Relaxed structures from a DFT study of these cases:
- the step along [010] on the (100) surface of Mo (Im-3m); unreconstructed, one layer high, from the vicinal (501) surface with terraces 7.8 Å wide
- the (501) surface of Mo (Im-3m); unreconstructed, vicinal to (100)

They can include metastable forms, forms that only their symmetry keeps from distorting, and reference structures, such as a clean host or a free molecule. Many lattices were held, and may come from another functional.

A slab (29 Mo atoms), relaxed in PBEsol:
29
Lattice="3.128 0 0 1.564 7.9749 0 0 0 29.2" pbc="T T F"
Mo 3.128 4.827 6.218
Mo 3.128 7.966 6.798
Mo 1.564 3.121 7.228
Mo 1.564 6.158 7.82
Mo 3.128 1.222 8.424
Mo 3.128 4.281 9.093
Mo 3.128 7.368 9.725
Mo 1.564 2.449 10.295
Mo 1.564 5.525 10.907
Mo 3.128 0.619 11.528
Mo 3.128 3.682 12.146
Mo 3.128 6.747 12.77
Mo 1.564 1.845 13.365
Mo 1.564 4.911 13.984
Mo 0 0 14.6
Mo 3.128 3.064 15.216
Mo 3.128 6.13 15.835
Mo 1.564 1.228 16.43
Mo 1.564 4.293 17.054
Mo 1.564 7.356 17.672
Mo 3.128 2.45 18.293
Mo 3.128 5.526 18.905
Mo 1.564 0.607 19.475
Mo 1.564 3.693 20.107
Mo 1.564 6.753 20.776
Mo 3.128 1.817 21.38
Mo 3.128 4.854 21.972
Mo 1.564 0.009 22.402
Mo 1.564 3.148 22.982

A slab (21 Mo atoms), relaxed in PBEsol:
21
Lattice="3.128 0 0 1.564 7.9749 0 0 0 24.3" pbc="T T F"
Mo 3.128 1.147 6.222
Mo 3.128 4.282 6.8
Mo 3.128 7.417 7.229
Mo 1.564 2.476 7.825
Mo 1.564 5.516 8.425
Mo 3.128 0.602 9.101
Mo 3.128 3.686 9.729
Mo 3.128 6.738 10.3
Mo 1.564 1.837 10.918
Mo 1.564 4.91 11.524
Mo 0 0 12.15
Mo 3.128 3.065 12.776
Mo 3.128 6.138 13.382
Mo 1.564 1.237 14
Mo 1.564 4.289 14.571
Mo 1.564 7.373 15.199
Mo 3.128 2.459 15.875
Mo 3.128 5.499 16.475
Mo 1.564 0.558 17.071
Mo 1.564 3.693 17.5
Mo 1.564 6.828 18.078
